Relaxed structures: In0.375Ga0.625As0.875Sb0.125/Al0.75Ga0.25As0.3125Sb0.6875 on InP(001)

Each layer is strained to the substrate's lattice, and an alloy is one quasirandom cell.

A superlattice of the two layers (Al18As31Ga21In9Sb17), relaxed in r2SCAN:
96
Lattice="8.3226 0 0 0 8.3226 0 0 0 35.8897" pbc="T T T"
In 0.019 4.244 0.712
Ga 4.155 4.179 0.76
In 8.312 8.246 0.767
In 4.178 8.318 0.849
As 6.155 4.179 2.209
As 2.18 4.179 2.256
As 2.064 8.317 2.394
As 6.267 8.317 2.389
Ga 6.213 6.201 3.648
Ga 2.104 2.123 3.71
Ga 6.234 2.131 3.653
Ga 2.122 6.211 3.701
As 8.294 2.195 5.036
As 8.297 6.139 4.977
As 4.206 2.087 5.11
As 4.2 6.236 5.082
Ga 4.248 4.187 6.482
Ga 8.226 4.201 6.473
Ga 4.251 8.294 6.488
In 8.242 8.298 6.488
As 6.236 4.246 7.942
Sb 2.074 4.229 7.95
As 6.138 8.231 8.057
Sb 2.187 8.25 8.08
In 6.198 2.115 9.508
Ga 6.201 6.198 9.492
In 2.116 2.129 9.715
Ga 2.113 6.188 9.661
As 8.285 6.227 10.911
As 4.193 6.12 11.036
As 8.264 2.081 11.109
As 4.216 2.202 11.236
Ga 4.19 4.209 12.645
In 8.295 4.206 12.607
In 4.172 8.275 12.583
In 8.307 8.266 12.586
As 2.166 4.188 14.098
As 6.155 4.19 14.146
As 2.083 8.306 14.167
As 6.236 8.303 14.17
Ga 2.107 2.1 15.502
Ga 6.215 2.074 15.496
Ga 2.098 6.231 15.528
Ga 6.226 6.256 15.528
As 4.173 2.068 16.934
As 8.309 2.081 16.866
As 8.311 6.244 16.881
As 4.173 6.261 16.919
Al 8.231 4.166 18.215
Al 4.259 4.186 18.254
Al 4.162 8.302 18.326
Al 8.318 8.32 18.267
Sb 2.069 4.179 19.715
As 6.26 4.187 19.698
As 2.056 8.293 19.683
As 6.262 8.303 19.679
Al 6.25 2.075 21.028
Al 2.072 1.96 21.127
Ga 6.302 6.256 21.147
Ga 2.003 6.334 21.221
As 8.3 6.262 22.65
Sb 4.186 2.063 22.671
Sb 8.294 2.071 22.675
Sb 4.169 6.27 22.733
Al 8.316 4.277 24.145
Al 8.307 8.216 24.158
Ga 4.184 0.037 24.313
Al 4.16 4.134 24.293
Sb 2.039 0.012 25.823
Sb 6.292 0.012 25.834
Sb 2.027 4.145 25.836
Sb 6.288 4.155 25.847
Al 2.079 6.244 27.408
Ga 6.244 6.264 27.389
Al 1.949 2.074 27.499
Al 6.367 2.062 27.485
As 8.305 2.044 29.019
Sb 4.173 2.059 28.985
Sb 4.183 6.262 28.978
Sb 8.302 6.263 28.987
Al 8.224 4.065 30.443
Al 8.314 0.078 30.559
Al 4.285 4.175 30.551
Al 4.169 8.307 30.635
As 6.26 0 31.995
Sb 2.058 4.162 31.962
As 6.29 4.162 31.979
As 2.064 8.308 31.983
Al 2.109 1.975 33.428
Al 6.231 2.088 33.353
Ga 6.335 6.241 33.428
Ga 1.983 6.314 33.483
Sb 8.314 2.058 34.927
As 8.311 6.27 34.918
Sb 4.186 2.14 35.013
Sb 4.167 6.197 34.971
